Relaxed structures from a DFT study of Si on B's site next to interstitial H in BN (F-43m)

They can include metastable forms and reference structures, such as a clean host or a free molecule. Learned potentials proposed many of the starting structures, and made any amorphous part.

A periodic cell (B127HN128Si, charge +2), relaxed in HSE06:
257
Lattice="-7.1926 7.1926 7.1926 7.1926 -7.1926 7.1926 7.1926 7.1926 -7.1926" pbc="T T T"
B 5.405 7.203 -5.395
N 4.499 4.497 -4.494
N 6.295 6.291 -4.499
N 4.497 8.094 -4.496
B 3.636 3.602 -3.556
B 7.194 3.595 -3.596
B 10.762 3.594 -3.573
B 5.404 5.399 -3.591
B 8.986 5.387 -3.599
B 3.603 7.204 -3.589
B 7.197 7.18 -3.611
N 4.508 2.696 -2.684
N 8.087 2.695 -2.696
N 11.679 2.694 -2.691
N 2.698 4.498 -2.693
N 6.294 4.495 -2.696
N 9.877 4.492 -2.686
N 4.497 6.296 -2.695
N 8.092 6.284 -2.705
N 2.701 8.097 -2.694
N 6.294 8.078 -2.714
B 3.597 1.796 -1.79
B 7.19 1.8 -1.798
B 10.781 1.796 -1.794
B 1.797 3.597 -1.787
B 5.404 3.597 -1.788
B 8.983 3.593 -1.792
B 3.602 5.401 -1.788
B 7.194 5.388 -1.8
B 1.802 7.206 -1.784
B 5.395 7.189 -1.797
B 3.594 8.997 -1.797
B 1.797 10.791 -1.799
N 11.685 0.898 -0.899
N 2.696 2.697 -0.9
N 6.295 2.697 -0.896
N 9.885 2.694 -0.896
N 0.899 4.496 -0.898
N 4.496 4.496 -0.898
N 8.088 4.494 -0.896
N 2.7 6.297 -0.896
N 6.293 6.291 -0.901
N 0.902 8.098 -0.894
N 4.498 8.097 -0.897
N 2.699 9.893 -0.897
B 0 -0.001 0
B 3.584 0.008 -0.001
B 7.184 0.011 -0.004
B 10.791 0.01 -0.001
B 1.794 1.799 0
B 5.393 1.802 -0.001
B 8.987 1.8 0.001
B 12.585 1.798 0.002
B -0.002 3.595 0.002
B 3.596 3.597 0.001
B 7.192 3.595 0.003
B 10.784 3.593 0.003
B 1.799 5.396 0.003
B 5.393 5.391 0.003
B 8.99 5.387 -0.001
B 0.004 7.194 0.001
B 3.594 7.193 0.005
B 7.19 7.171 -0.007
B 1.798 8.994 0.003
B 5.382 8.979 0.008
B 0.003 10.789 -0.001
B 3.588 10.792 0.001
B 1.794 12.585 0
N 4.478 -0.885 0.903
N 8.079 -0.899 0.903
N 11.702 -0.884 0.897
N -0.897 0.902 0.898
N 2.692 0.902 0.896
N 6.29 0.901 0.899
N 9.887 0.898 0.9
N 0.898 2.698 0.896
N 4.495 2.698 0.896
N 8.091 2.697 0.9
N 11.686 2.696 0.899
N 2.697 4.495 0.897
N 6.293 4.495 0.899
N 9.887 4.494 0.899
N 0.9 6.293 0.898
N 4.491 6.29 0.9
N 8.09 6.292 0.897
N -0.897 8.09 0.898
N 2.697 8.094 0.901
N 6.279 8.077 0.895
N 0.899 9.891 0.9
N -0.898 11.688 0.898
N 2.694 11.688 0.901
N 0.898 13.484 0.897
B 3.574 -1.791 1.805
B 10.833 -1.755 1.804
B 1.795 -0.001 1.792
B 5.377 0.027 1.804
B 8.992 0.015 1.803
B 0.002 1.799 1.792
B 3.594 1.802 1.791
B 7.193 1.803 1.798
B 10.788 1.802 1.799
B 1.799 3.595 1.791
B 5.396 3.595 1.795
B 8.989 3.596 1.798
B 0.001 5.393 1.793
B 3.593 5.391 1.796
B 7.19 5.389 1.799
B -1.788 7.182 1.794
B 1.796 7.192 1.798
B 5.379 7.177 1.803
B 0.002 8.99 1.797
B 3.586 8.987 1.805
B -1.786 10.789 1.798
B 1.794 10.787 1.799
B 0.003 12.585 1.796
B 7.14 -1.694 1.864
N 4.452 -2.689 2.739
N 2.69 -0.897 2.697
N 9.891 -0.894 2.7
N 6.268 -0.847 2.737
N 0.9 0.895 2.689
N 4.488 0.908 2.697
N 8.092 0.904 2.701
N -0.899 2.697 2.693
N 2.7 2.697 2.689
N 6.295 2.698 2.695
N 9.889 2.699 2.696
N 0.9 4.493 2.692
N 4.498 4.494 2.692
N 8.092 4.496 2.695
N -0.897 6.289 2.693
N 2.695 6.292 2.696
N 6.29 6.292 2.696
N -2.683 8.076 2.696
N 0.896 8.09 2.696
N 4.49 8.089 2.699
N -0.899 9.889 2.697
N 2.691 9.888 2.701
N 0.897 11.685 2.696
N 8.011 -2.623 2.764
B 7.148 -3.597 3.644
B 5.371 -1.785 3.624
B 8.998 -1.753 3.642
B 3.595 -0.001 3.591
B 7.189 0.031 3.62
B -1.8 1.8 3.586
B 1.81 1.786 3.573
B 5.398 1.803 3.593
B 8.993 1.805 3.599
B 0 3.595 3.576
B 3.608 3.592 3.579
B 7.196 3.596 3.593
B 10.784 3.599 3.59
B -1.803 5.396 3.584
B 1.796 5.395 3.584
B 5.394 5.39 3.594
B 8.988 5.392 3.595
B -3.596 7.183 3.597
B -0.002 7.193 3.59
B 3.589 7.19 3.597
B 7.182 7.183 3.602
B -1.789 8.988 3.598
B 1.792 8.99 3.596
B 5.377 8.98 3.609
N 8.086 -4.495 4.498
N 6.274 -2.694 4.515
N 4.487 -0.895 4.506
N 8.092 -0.88 4.515
N 2.702 0.892 4.486
N 6.294 0.912 4.506
N -2.698 2.7 4.49
N 0.911 2.684 4.472
N 4.502 2.696 4.487
N 8.094 2.7 4.496
N -0.901 4.494 4.484
N 2.708 4.493 4.479
N 6.298 4.495 4.49
N -2.698 6.291 4.493
N 0.895 6.29 4.492
N 4.494 6.293 4.493
N 8.089 6.293 4.493
N -4.498 8.077 4.507
N -0.899 8.088 4.496
N 2.691 8.091 4.494
N 6.289 8.09 4.496
B 0.019 1.744 5.33
B 1.847 3.574 5.331
B 7.184 -5.401 5.404
B 5.38 -3.6 5.41
B 3.591 -1.805 5.4
B 7.19 -1.793 5.41
B 1.809 -0.028 5.372
B 5.399 0.001 5.398
B 3.619 1.782 5.372
B 7.197 1.805 5.399
B -1.811 3.607 5.364
B 5.409 3.595 5.381
B -3.602 5.396 5.39
B -0.017 5.401 5.366
B 3.604 5.397 5.382
B 7.193 5.392 5.393
B -5.399 7.183 5.402
B -1.804 7.195 5.389
B 1.792 7.202 5.385
B 5.391 7.19 5.397
N -0.902 2.676 6.245
N 6.29 -4.497 6.296
N 4.489 -2.701 6.299
N 2.699 -0.907 6.292
N 6.294 -0.898 6.297
N 0.909 0.869 6.265
N 4.501 0.895 6.291
N 2.716 2.685 6.273
N 6.297 2.699 6.293
N -2.693 4.493 6.295
N 0.915 4.48 6.256
N 4.512 4.496 6.275
N 8.091 4.496 6.292
N -4.498 6.29 6.295
N -0.9 6.286 6.295
N 2.691 6.302 6.279
N 6.294 6.294 6.291
N -2.699 8.09 6.293
N 0.894 8.09 6.293
B 0.21 3.353 6.851
B 1.85 1.717 7.128
B 3.647 3.591 7.149
B 5.395 -1.803 7.193
B 3.611 -0.019 7.183
B 5.408 1.792 7.186
B -1.837 5.427 7.183
B 1.803 5.431 7.164
B 5.407 5.398 7.189
N 0.853 2.619 7.986
H -0.394 3.911 8.004
N 2.769 4.564 8.016
N 6.293 -2.699 8.09
N 4.498 -0.904 8.089
N 2.707 0.886 8.085
N -2.697 2.708 8.098
N 4.5 2.695 8.088
N -1.033 4.624 8.248
B 5.392 -3.596 8.986
B 3.595 -1.802 8.987
B 1.796 -0.014 8.988
B -0.054 1.75 8.993
B 3.64 1.758 8.985
Si 1.809 3.608 8.995
B -1.885 3.611 9.064
N 4.493 -2.697 9.886
N 2.695 -0.899 9.887
N 0.892 0.902 9.883
N -0.913 2.705 9.89
N 2.762 2.626 9.955
B 1.791 1.76 10.828
N 2.697 -2.696 11.687
N 0.896 0.897 13.486

A periodic cell (B127HN128Si), relaxed in HSE06:
257
Lattice="-7.1926 7.1926 7.1926 7.1926 -7.1926 7.1926 7.1926 7.1926 -7.1926" pbc="T T T"
B 7.2 5.387 -5.379
B 5.394 7.193 -5.384
N 4.496 4.494 -4.49
N 8.095 4.492 -4.487
N 6.295 6.292 -4.491
N 4.494 8.093 -4.492
B 3.599 3.599 -3.594
B 7.191 3.595 -3.592
B 5.394 5.394 -3.593
B 3.596 7.193 -3.593
N 4.497 2.698 -2.696
N 8.088 2.699 -2.696
N 2.705 4.504 -2.697
N 6.293 4.496 -2.695
N 4.497 6.295 -2.696
N 2.699 8.09 -2.696
N 6.292 8.09 -2.696
B 3.599 1.8 -1.799
B 7.189 1.798 -1.798
B 10.77 1.817 -1.802
B 1.812 3.611 -1.799
B 5.394 3.596 -1.798
B 8.985 3.602 -1.797
B 3.599 5.398 -1.798
B 7.191 5.396 -1.797
B 1.798 7.193 -1.798
B 5.395 7.192 -1.797
B 3.599 8.988 -1.797
B 1.806 10.781 -1.795
N 0.901 0.901 -0.897
N 8.088 0.9 -0.898
N 11.652 0.935 -0.863
N 2.7 2.7 -0.899
N 6.293 2.696 -0.901
N 9.882 2.705 -0.899
N 0.901 4.5 -0.899
N 4.495 4.495 -0.9
N 8.09 4.497 -0.9
N 2.696 6.295 -0.9
N 6.293 6.294 -0.899
N 0.899 8.091 -0.899
N 4.496 8.091 -0.9
N 2.703 9.884 -0.898
N 0.918 11.669 -0.891
B 3.599 0 0.002
B 7.189 0 0
B 10.77 -0.003 0.019
B 1.802 1.8 0.002
B 5.393 1.796 -0.002
B 8.985 1.8 0.002
B 0.002 3.606 0.005
B 3.597 3.595 -0.002
B 7.191 3.595 -0.002
B 1.796 5.396 -0.003
B 5.394 5.393 -0.002
B 3.594 7.192 -0.003
B 1.8 8.989 0
B 0.006 10.778 0.007
B 0.035 -0.004 0.062
N 0.927 -0.902 0.931
N 4.497 -0.898 0.9
N 8.088 -0.897 0.901
N 11.682 -0.902 0.915
N -0.896 0.905 0.915
N 2.7 0.899 0.901
N 6.293 0.898 0.898
N 9.882 0.899 0.907
N 0.898 2.699 0.901
N 4.495 2.692 0.894
N 8.09 2.697 0.899
N -0.901 4.499 0.901
N 2.693 4.493 0.893
N 6.293 4.489 0.891
N 0.89 6.294 0.892
N 4.489 6.293 0.892
N -0.9 8.09 0.9
N 2.695 8.092 0.897
N 0.902 9.884 0.904
N -0.896 11.66 0.931
B 3.599 -1.796 1.801
B 7.191 -1.793 1.797
B 10.784 -1.8 1.807
B 1.812 -0.001 1.813
B 5.394 0 1.798
B 8.985 0.001 1.804
B 0.002 1.803 1.807
B 3.597 1.796 1.797
B 7.191 1.796 1.797
B 10.787 1.8 1.804
B -1.799 3.602 1.804
B 1.796 3.595 1.797
B 5.392 3.588 1.79
B 8.989 3.598 1.8
B -0.005 5.396 1.797
B 3.59 5.389 1.787
B 7.194 5.393 1.782
B -1.799 7.193 1.798
B 1.783 7.191 1.784
B 5.394 7.193 1.781
B -0.002 8.988 1.801
B 3.594 8.993 1.795
B -1.797 10.775 1.813
B 1.8 10.787 1.8
N 6.293 6.294 2.645
N 4.496 -2.692 2.696
N 8.095 -2.689 2.694
N 2.705 -0.898 2.706
N 6.293 -0.897 2.698
N 9.888 -0.897 2.701
N 0.901 0.899 2.702
N 4.495 0.898 2.697
N 8.09 0.898 2.699
N -0.901 2.699 2.701
N 2.693 2.692 2.695
N 6.293 2.69 2.691
N 9.89 2.697 2.698
N -2.697 4.497 2.699
N 0.891 4.492 2.694
N 4.487 4.476 2.678
N 8.092 4.495 2.697
N -0.901 6.294 2.698
N 2.665 6.291 2.669
N -2.696 8.092 2.697
N 0.894 8.091 2.696
N 4.493 8.094 2.695
N -0.9 9.882 2.706
N 2.696 9.891 2.698
B 3.591 -3.587 3.594
B 7.2 -3.58 3.589
B 1.8 -1.797 3.601
B 5.394 -1.795 3.596
B 8.992 -1.793 3.598
B 0 0 3.6
B 3.599 0 3.6
B 7.191 0.001 3.597
B -1.799 1.798 3.6
B 1.796 1.795 3.598
B 5.394 1.796 3.595
B 8.992 1.796 3.598
B -3.594 3.595 3.598
B -0.005 3.595 3.598
B 3.59 3.585 3.59
B 7.194 3.581 3.595
B -1.8 5.396 3.597
B 1.782 5.387 3.589
B 5.39 5.38 3.582
B -3.594 7.193 3.595
B -0.004 7.193 3.596
B 3.535 7.189 3.561
B -1.798 8.988 3.6
B 1.789 8.996 3.594
N 4.326 6.217 4.418
N 4.489 -4.48 4.492
N 8.12 -4.464 4.492
N 2.695 -2.693 4.497
N 6.295 -2.693 4.494
N 0.899 -0.899 4.497
N 4.497 -0.898 4.497
N 8.091 -0.897 4.496
N 2.696 0.898 4.497
N 6.293 0.899 4.496
N -2.696 2.696 4.496
N 0.89 2.69 4.496
N 4.489 2.69 4.495
N 8.098 2.69 4.496
N 6.293 4.443 4.496
N -4.488 4.489 4.496
N -0.901 4.496 4.496
N 2.665 4.467 4.492
N -2.697 6.294 4.496
N 0.894 6.292 4.494
H 6.289 6.298 4.5
N -4.488 8.098 4.495
N -0.9 8.09 4.497
N 2.682 8.098 4.492
Si 5.475 7.112 5.314
B 7.228 -5.333 5.391
B 5.394 -3.586 5.395
B 3.596 -1.795 5.395
B 7.193 -1.795 5.394
B 1.798 0 5.395
B 5.395 0.001 5.394
B -0.004 1.795 5.395
B 3.594 1.795 5.394
B 7.194 1.796 5.395
B -1.799 3.596 5.395
B 1.783 3.582 5.393
B 5.394 3.579 5.395
B -3.594 5.393 5.395
B -0.004 5.394 5.394
B 3.535 5.359 5.391
B 7.207 5.38 5.399
B -5.378 7.193 5.395
B -1.799 7.192 5.394
B 1.787 7.193 5.395
N 6.297 -4.48 6.3
N 4.494 -2.693 6.295
N 2.699 -0.898 6.292
N 6.292 -0.898 6.292
N 0.899 0.899 6.292
N 4.496 0.898 6.293
N -0.9 2.698 6.292
N 2.695 2.695 6.293
N 6.294 2.69 6.3
N -2.696 4.495 6.294
N 0.894 4.494 6.293
N 4.493 4.493 6.296
N -4.488 6.293 6.3
N -0.9 6.295 6.292
N 2.682 6.29 6.3
N -2.697 8.091 6.293
N 6.37 6.217 6.463
B 5.398 -5.375 7.212
B 3.594 -3.591 7.195
B 1.8 -1.796 7.191
B 5.394 -1.795 7.193
B 0.002 0.001 7.191
B 3.599 0.001 7.19
B 7.189 0 7.19
B -1.798 1.8 7.19
B 1.8 1.798 7.191
B 5.395 1.795 7.195
B -3.594 3.595 7.192
B -0.002 3.599 7.19
B 3.594 3.593 7.195
B -5.384 5.389 7.199
B -1.798 5.398 7.19
B 1.789 5.392 7.198
B 5.398 5.359 7.254
N 4.495 -4.487 8.1
N 2.697 -2.696 8.092
N 0.905 -0.899 8.084
N 4.497 -0.898 8.09
N -0.898 0.905 8.084
N 2.703 0.9 8.086
N -2.697 2.7 8.089
N 0.902 2.702 8.086
N 4.496 2.695 8.094
N -4.49 4.493 8.096
N -0.9 4.504 8.084
N 2.696 4.496 8.093
B 3.598 -1.796 8.989
B 1.806 0.003 8.983
B 0.006 1.805 8.98
B 3.598 1.798 8.989
B -1.797 3.611 8.977
B 1.8 3.598 8.989
N 2.705 -0.899 9.884
N 0.918 0.907 9.871
N -0.896 2.729 9.862
N 2.703 2.702 9.887
B 1.814 -1.799 10.788
B 0.014 0.004 10.775
B 1.809 1.805 10.783
B -1.794 1.86 10.754
N -0.822 1.068 11.611
N 0.951 -0.898 11.689

A periodic cell (B127HN128Si, charge +2), relaxed in DD-r2SCAN (22.4% exact exchange):
257
Lattice="-7.1836 7.1836 7.1836 7.1836 -7.1836 7.1836 7.1836 7.1836 -7.1836" pbc="T T T"
B 5.398 7.195 -5.387
N 4.493 4.493 -4.487
N 6.288 6.285 -4.492
N 4.491 8.086 -4.488
B 3.631 3.599 -3.55
B 7.185 3.592 -3.59
B 10.748 3.591 -3.567
B 5.398 5.394 -3.585
B 8.975 5.382 -3.592
B 3.599 7.197 -3.582
B 7.189 7.172 -3.605
N 4.502 2.694 -2.68
N 8.077 2.693 -2.691
N 11.664 2.691 -2.685
N 2.694 4.494 -2.688
N 6.287 4.491 -2.691
N 9.865 4.487 -2.682
N 4.492 6.29 -2.69
N 8.082 6.278 -2.7
N 2.697 8.088 -2.688
N 6.287 8.07 -2.709
B 3.592 1.795 -1.786
B 7.181 1.799 -1.794
B 10.767 1.794 -1.79
B 1.794 3.594 -1.783
B 5.397 3.594 -1.785
B 8.971 3.59 -1.789
B 3.598 5.396 -1.783
B 7.185 5.383 -1.796
B 1.8 7.198 -1.78
B 5.388 7.181 -1.793
B 3.59 8.987 -1.793
B 1.795 10.779 -1.795
N 4.488 0.898 -0.897
N 8.076 0.898 -0.897
N 11.67 0.898 -0.896
N 2.692 2.695 -0.898
N 6.287 2.695 -0.894
N 9.872 2.692 -0.894
N 0.897 4.492 -0.895
N 4.491 4.492 -0.895
N 8.078 4.489 -0.894
N 2.697 6.291 -0.893
N 6.285 6.284 -0.898
N 0.901 8.089 -0.891
N 4.493 8.089 -0.894
N 2.696 9.882 -0.895
N 0.897 11.675 -0.897
B 0 0 0.002
B 3.579 0.009 0.001
B 7.174 0.012 -0.003
B 10.777 0.011 0.001
B 1.792 1.798 0.001
B 5.386 1.801 0
B 8.975 1.799 0.002
B 12.569 1.797 0.004
B -0.002 3.592 0.003
B 3.592 3.594 0.002
B 7.183 3.592 0.004
B 10.77 3.59 0.004
B 1.797 5.39 0.004
B 5.386 5.385 0.004
B 8.979 5.381 0
B 0.004 7.186 0.003
B 3.589 7.185 0.007
B 7.182 7.163 -0.005
B 1.795 8.984 0.005
B 5.376 8.969 0.01
B 0.003 10.777 0.001
B 3.583 10.78 0.002
B 1.792 12.571 0.001
N 4.472 -0.883 0.903
N 8.069 -0.897 0.904
N 11.687 -0.883 0.898
N -0.896 0.902 0.899
N 2.689 0.902 0.896
N 6.282 0.901 0.899
N 9.875 0.898 0.901
N 0.897 2.696 0.897
N 4.489 2.696 0.896
N 8.08 2.695 0.9
N 11.671 2.694 0.9
N -0.898 4.489 0.898
N 2.693 4.49 0.898
N 6.285 4.491 0.899
N 9.875 4.49 0.899
N 0.899 6.287 0.899
N 4.486 6.284 0.901
N 8.08 6.285 0.897
N -0.896 8.081 0.898
N 2.694 8.085 0.902
N 6.271 8.069 0.895
N 0.897 9.879 0.9
N -0.897 11.674 0.898
N 2.691 11.675 0.901
N 0.896 13.469 0.897
B 3.569 -1.788 1.804
B 10.82 -1.752 1.804
B 1.792 0 1.791
B 5.37 0.028 1.803
B 8.981 0.016 1.803
B 0.002 1.797 1.791
B 3.589 1.801 1.791
B 7.183 1.802 1.797
B 10.775 1.801 1.798
B 1.796 3.592 1.79
B 5.389 3.592 1.794
B 8.978 3.593 1.797
B 0.001 5.387 1.792
B 3.589 5.385 1.796
B 7.181 5.383 1.798
B -1.786 7.174 1.793
B 1.793 7.184 1.797
B 5.372 7.169 1.802
B 0.002 8.98 1.796
B 3.581 8.977 1.804
B -1.784 10.777 1.797
B 1.791 10.774 1.799
B 0.002 12.57 1.795
B 7.131 -1.692 1.863
N 4.447 -2.685 2.737
N 2.686 -0.895 2.695
N 9.879 -0.891 2.698
N 6.261 -0.846 2.734
N 0.899 0.895 2.687
N 4.483 0.908 2.695
N 8.082 0.904 2.699
N -0.898 2.695 2.691
N 2.696 2.694 2.687
N 6.287 2.695 2.693
N 9.877 2.697 2.695
N 0.898 4.489 2.69
N 4.492 4.489 2.691
N 8.081 4.491 2.694
N -0.896 6.283 2.691
N 2.691 6.285 2.694
N 6.282 6.285 2.695
N -2.681 8.068 2.694
N 0.895 8.081 2.695
N 4.484 8.08 2.697
N -0.898 9.878 2.695
N 2.687 9.877 2.699
N 0.896 11.671 2.694
N 8.003 -2.621 2.76
B 7.139 -3.591 3.641
B 5.364 -1.782 3.622
B 8.987 -1.75 3.639
B 3.59 0 3.588
B 7.18 0.032 3.617
B -1.798 1.8 3.583
B 1.807 1.785 3.569
B 5.392 1.801 3.59
B 8.982 1.804 3.596
B 0 3.592 3.573
B 3.603 3.588 3.576
B 7.187 3.593 3.59
B -1.801 5.391 3.581
B 1.794 5.389 3.581
B 5.387 5.384 3.591
B 8.976 5.387 3.592
B -3.592 7.176 3.593
B -0.003 7.185 3.587
B 3.584 7.182 3.594
B 7.172 7.175 3.599
B -1.787 8.978 3.595
B 1.789 8.979 3.594
B 5.37 8.97 3.607
N 8.076 -4.489 4.494
N 6.266 -2.69 4.51
N 4.482 -0.893 4.501
N 8.082 -0.879 4.51
N 2.699 0.892 4.482
N 6.286 0.911 4.502
N -2.695 2.698 4.486
N 0.91 2.681 4.468
N 4.496 2.694 4.483
N 8.084 2.698 4.492
N -4.49 4.492 4.49
N -0.9 4.49 4.48
N 2.705 4.488 4.475
N 6.289 4.49 4.486
N -2.695 6.285 4.489
N 0.894 6.283 4.488
N 4.488 6.286 4.489
N 8.079 6.287 4.489
N -4.493 8.069 4.502
N -0.899 8.08 4.491
N 2.688 8.082 4.49
N 6.28 8.081 4.492
B 0.019 1.743 5.325
B 1.845 3.571 5.326
B 7.174 -5.393 5.399
B 5.373 -3.595 5.404
B 3.587 -1.802 5.394
B 7.181 -1.79 5.404
B 1.807 -0.026 5.367
B 5.392 0.002 5.393
B 3.615 1.781 5.367
B 7.188 1.804 5.394
B -1.809 3.604 5.359
B 5.402 3.592 5.376
B -3.598 5.391 5.385
B -0.017 5.396 5.361
B 3.599 5.391 5.377
B 7.184 5.387 5.388
B -5.393 7.175 5.397
B -1.802 7.188 5.384
B 1.789 7.194 5.38
B 5.384 7.182 5.392
N -0.899 2.674 6.24
N 8.078 -6.286 6.287
N 6.281 -4.491 6.29
N 4.484 -2.697 6.292
N 2.695 -0.904 6.285
N 6.286 -0.896 6.29
N 0.908 0.87 6.259
N 4.496 0.895 6.284
N 2.713 2.682 6.266
N 6.289 2.697 6.287
N -2.689 4.489 6.289
N 0.912 4.474 6.251
N 4.506 4.491 6.27
N -4.493 6.283 6.288
N -0.9 6.279 6.289
N 2.687 6.295 6.274
N 6.286 6.287 6.285
B 0.208 3.353 6.847
B 1.848 1.716 7.12
B 3.643 3.587 7.142
B 5.388 -1.8 7.186
B 3.607 -0.018 7.175
B 5.401 1.791 7.178
B -1.835 5.421 7.175
B 1.801 5.426 7.157
B 5.4 5.392 7.181
N 0.853 2.621 7.979
H -0.4 3.907 7.995
N 2.763 4.557 8.01
N 4.493 -0.902 8.08
N 2.704 0.886 8.076
N -2.694 2.706 8.09
N 4.495 2.693 8.079
N -1.031 4.619 8.238
B 5.385 -3.591 8.976
B 3.59 -1.799 8.977
B 1.794 -0.013 8.978
B -0.055 1.749 8.984
B 3.635 1.757 8.976
Si 1.806 3.604 8.985
B -1.883 3.607 9.055
N 4.487 -2.692 9.875
N 2.691 -0.896 9.876
N 0.891 0.902 9.872
N 2.756 2.626 9.942
N -0.912 2.703 9.88
B 3.587 -3.588 10.771
B 1.788 1.76 10.816
